Relaxed point defects in AlSi3Fe4 (P4/mmm)

Each is one defect in a periodic cell, named by the atoms that it adds and removes. Nearby atoms may have rearranged, and its site needn't be the most stable one. Unless it was free, the lattice is the bulk crystal's, which may come from another functional.

One Fe vacancy (Al12Fe47Si36, net moment 1.2 μB), relaxed in r2SCAN:
95
Lattice="5.4966 -8.245 0 5.4966 8.245 0 -8.245 -5.4966 11.0409" pbc="T T T"
Al 5.508 -5.507 0.005
Al 0.012 0.009 0.005
Al 2.737 0.01 0.005
Al 2.737 2.738 0.005
Fe 4.124 -6.871 1.506
Fe 1.374 -4.125 1.504
Fe 4.138 -4.137 1.497
Fe 6.872 -4.118 1.506
Fe 1.374 -1.379 1.506
Fe 4.107 -1.36 1.499
Fe 6.871 -1.372 1.503
Fe 4.121 1.374 1.505
Fe 6.871 1.374 1.507
Fe 4.107 4.108 1.5
Fe 4.138 6.885 1.499
Si 2.747 -8.25 2.766
Si 2.748 -5.491 2.765
Si 5.521 -5.519 2.751
Si -0.009 -2.754 2.764
Si 2.758 -2.755 2.762
Si 5.488 -2.743 2.762
Si 0.025 0.024 2.751
Si 2.725 0.023 2.751
Si 5.498 -0.005 2.766
Si 2.724 2.725 2.752
Si 5.498 2.753 2.766
Si 2.758 5.503 2.763
Fe 1.375 -6.87 4.175
Fe 4.138 -6.871 4.167
Fe -1.376 -4.125 4.175
Fe 1.373 -4.121 4.177
Fe 4.125 -4.125 4.165
Fe -1.372 -1.372 4.173
Fe 1.374 -1.36 4.166
Fe 4.12 -1.371 4.173
Fe 6.871 -1.376 4.174
Fe 1.374 1.375 4.171
Fe 4.107 1.375 4.166
Fe 1.375 4.109 4.168
Si -0.002 -8.244 5.518
Si 2.75 -8.246 5.518
Si -0.004 -5.498 5.52
Si 2.751 -5.497 5.516
Si 5.497 -2.75 5.515
Si -2.747 -2.749 5.518
Si -0.001 -2.746 5.518
Si 2.748 -2.747 5.515
Si -0.003 -0.006 5.525
Si 2.752 -0.004 5.525
Si -0.003 2.753 5.523
Si 2.753 2.752 5.527
Fe 4.123 -4.122 6.844
Fe 1.374 -9.621 6.861
Fe -1.374 -6.872 6.863
Fe 1.375 -6.872 6.86
Fe -4.119 -4.123 6.864
Fe -1.374 -4.122 6.868
Fe 1.371 -4.121 6.864
Fe -1.374 -1.374 6.866
Fe 1.375 -1.374 6.861
Fe 4.123 -1.372 6.865
Fe -1.374 1.371 6.863
Fe 1.374 1.374 6.866
Si 0.008 -10.986 8.27
Si -2.747 -8.248 8.284
Si 0 -8.249 8.282
Si -2.751 -5.495 8.284
Si 0.004 -5.494 8.282
Si 2.74 -5.504 8.268
Si 0.003 -2.751 8.284
Si -2.751 -2.75 8.284
Si 2.741 -2.741 8.27
Si -2.748 0.002 8.283
Si -0.001 0.002 8.284
Si 0.007 2.741 8.27
Fe -1.374 -12.368 9.489
Fe -4.124 -6.869 9.541
Fe -1.374 -6.873 9.537
Fe 1.376 -6.87 9.537
Fe -1.374 -4.123 9.542
Fe -4.124 -1.376 9.539
Fe -1.374 -1.372 9.539
Fe 1.376 -1.376 9.539
Fe -1.374 -9.633 9.552
Fe -4.137 -4.123 9.551
Fe 1.389 -4.123 9.551
Fe -1.374 1.388 9.55
Al -5.491 -8.249 11.039
Al -2.754 -8.241 11.038
Al 0.006 -8.241 11.038
Al -2.747 -5.5 11.037
Al -0.001 -5.5 11.037
Al -2.747 -2.745 11.038
Al -0.001 -2.745 11.037
Al -2.754 -0.004 11.039
